Relaxed structures: Fm-3m Co(110) on P21/m V2O5(001)

5 cells of Co(110) on 2 of V2O5(001), with [001] along [010]; the film is strained by +1.3% and +0.9% in the plane and −1.2% along its normal. The learned potential PET-MAD placed the film on the substrate, for up to three pairs of terminations. DFT then relaxed up to 6 Å on each side of the interface, with the rest of the substrate held and the rest of the film rigid, and the same atoms of each slab alone.

The interface (Co50O60V24), relaxed in r2SCAN+rVV10:
134
Lattice="3.549 0 0 0 12.4964 0 0 0 48" pbc="T T F"
O 2.665 1.88 7.425
O 2.665 8.128 7.425
O 2.66 5.883 8.807
O 2.66 12.131 8.807
V 2.663 1.484 8.93
V 2.663 7.732 8.93
O 0.885 1.509 9.542
O 0.885 7.757 9.542
O 2.659 3.382 9.671
O 2.659 9.631 9.671
V 2.659 4.907 10.227
V 2.659 11.155 10.227
O 0.885 5.209 10.688
O 0.885 11.458 10.688
O 2.659 0.82 11.17
O 2.659 7.068 11.17
V 0.884 1.134 11.616
V 0.884 7.382 11.616
O 0.885 2.663 12.144
O 0.885 8.911 12.144
O 2.659 4.529 12.316
O 2.659 10.777 12.316
V 0.884 4.567 12.92
V 0.884 10.815 12.92
O 0.887 0.152 13.046
O 0.887 6.4 13.046
O 2.662 1.953 14.417
O 0.887 4.147 14.427
O 2.662 8.201 14.417
O 0.887 10.395 14.427
O 2.662 5.948 15.798
O 2.662 12.196 15.798
V 2.662 1.554 15.942
V 2.662 7.802 15.942
O 0.887 1.559 16.542
O 0.887 7.807 16.542
O 2.662 3.425 16.697
O 2.662 9.673 16.697
V 2.662 4.974 17.228
V 2.662 11.222 17.228
O 0.887 5.287 17.699
O 0.887 11.535 17.699
O 2.662 0.85 18.142
O 2.662 7.098 18.142
V 0.887 1.163 18.613
V 0.887 7.411 18.613
O 0.887 2.712 19.145
O 0.887 8.96 19.145
O 2.662 4.577 19.299
O 2.662 10.826 19.299
V 0.887 4.583 19.899
V 0.887 10.831 19.899
O 0.887 0.189 20.043
O 0.887 6.437 20.043
O 2.662 1.99 21.414
O 0.887 4.184 21.424
O 2.662 8.238 21.414
O 0.887 10.432 21.424
O 2.662 12.23 22.732
V 2.662 1.652 22.927
O 2.662 5.969 22.892
V 2.662 7.907 22.942
O 0.887 1.565 23.479
O 0.887 7.813 23.584
O 2.662 9.71 23.636
O 2.662 3.473 23.731
V 2.662 11.281 24.111
V 2.662 5.023 24.267
O 0.887 11.538 24.662
O 0.887 5.299 24.861
O 2.662 0.823 25.088
O 2.662 7.076 25.288
V 0.887 1.125 25.555
V 0.887 7.359 25.707
O 0.887 2.694 25.976
O 0.887 8.925 26.227
O 2.662 10.854 26.174
O 2.662 4.588 26.399
V 0.888 10.8 26.61
V 0.887 4.452 26.8
O 0.887 0.266 27.055
O 0.887 6.462 27.319
O 0.887 3.453 28.31
O 0.887 10.561 28.366
Co 0.887 6.918 29.163
Co 0.887 1.989 29.514
Co 0.887 12.056 29.516
Co 0.887 4.588 29.716
Co 0.887 9.296 29.671
Co 2.662 0.777 30.649
Co 2.662 5.781 30.686
Co 2.662 8.169 30.654
Co 2.662 3.251 30.81
Co 2.661 10.757 30.766
Co 0.887 1.983 31.913
Co 0.887 6.994 31.866
Co 0.887 11.995 31.903
Co 0.887 4.5 32.009
Co 0.887 9.482 31.976
Co 2.662 0.741 33.131
Co 2.662 5.748 33.146
Co 2.662 8.243 33.135
Co 2.662 3.234 33.186
Co 2.662 10.748 33.163
Co 0.887 1.984 34.381
Co 0.887 4.492 34.413
Co 0.887 6.991 34.354
Co 0.887 9.487 34.395
Co 0.887 11.99 34.379
Co 2.662 0.739 35.619
Co 2.662 3.239 35.619
Co 2.662 5.738 35.619
Co 2.662 8.237 35.619
Co 2.662 10.736 35.619
Co 0.887 1.989 36.842
Co 0.887 4.488 36.842
Co 0.887 6.988 36.842
Co 0.887 9.487 36.842
Co 0.887 11.986 36.842
Co 2.662 0.739 38.065
Co 2.662 3.239 38.065
Co 2.662 5.738 38.065
Co 2.662 8.237 38.065
Co 2.662 10.736 38.065
Co 0.887 1.989 39.288
Co 0.887 4.488 39.288
Co 0.887 6.988 39.288
Co 0.887 9.487 39.288
Co 0.887 11.986 39.288
Co 2.662 0.739 40.51
Co 2.662 3.239 40.51
Co 2.662 5.738 40.51
Co 2.662 8.237 40.51
Co 2.662 10.736 40.51

The strained slab of Fm-3m Co(110) alone (Co50), relaxed in r2SCAN+rVV10:
50
Lattice="3.549 0 0 0 12.4964 0 0 0 25.6" pbc="T T F"
Co 0.885 1.871 7.429
Co 0.885 4.37 7.43
Co 0.885 6.869 7.43
Co 0.885 9.368 7.43
Co 0.885 11.868 7.43
Co 2.66 0.621 8.469
Co 2.66 3.12 8.469
Co 2.66 5.619 8.469
Co 2.66 8.118 8.469
Co 2.66 10.618 8.469
Co 0.885 1.87 9.735
Co 0.885 4.369 9.735
Co 0.885 6.869 9.735
Co 0.885 9.368 9.735
Co 0.885 11.867 9.735
Co 2.66 0.62 10.944
Co 2.66 3.12 10.944
Co 2.66 5.619 10.944
Co 2.66 8.118 10.944
Co 2.66 10.618 10.944
Co 0.885 1.87 12.182
Co 0.885 4.369 12.182
Co 0.885 6.869 12.182
Co 0.885 9.368 12.182
Co 0.885 11.867 12.182
Co 2.66 0.62 13.411
Co 2.66 3.12 13.411
Co 2.66 5.619 13.411
Co 2.66 8.118 13.411
Co 2.66 10.618 13.411
Co 0.885 1.87 14.634
Co 0.885 4.369 14.634
Co 0.885 6.869 14.634
Co 0.885 9.368 14.634
Co 0.885 11.867 14.634
Co 2.66 0.62 15.857
Co 2.66 3.12 15.857
Co 2.66 5.619 15.857
Co 2.66 8.118 15.857
Co 2.66 10.618 15.857
Co 0.885 1.87 17.08
Co 0.885 4.369 17.08
Co 0.885 6.869 17.08
Co 0.885 9.368 17.08
Co 0.885 11.867 17.08
Co 2.66 0.62 18.303
Co 2.66 3.12 18.303
Co 2.66 5.619 18.303
Co 2.66 8.118 18.303
Co 2.66 10.618 18.303
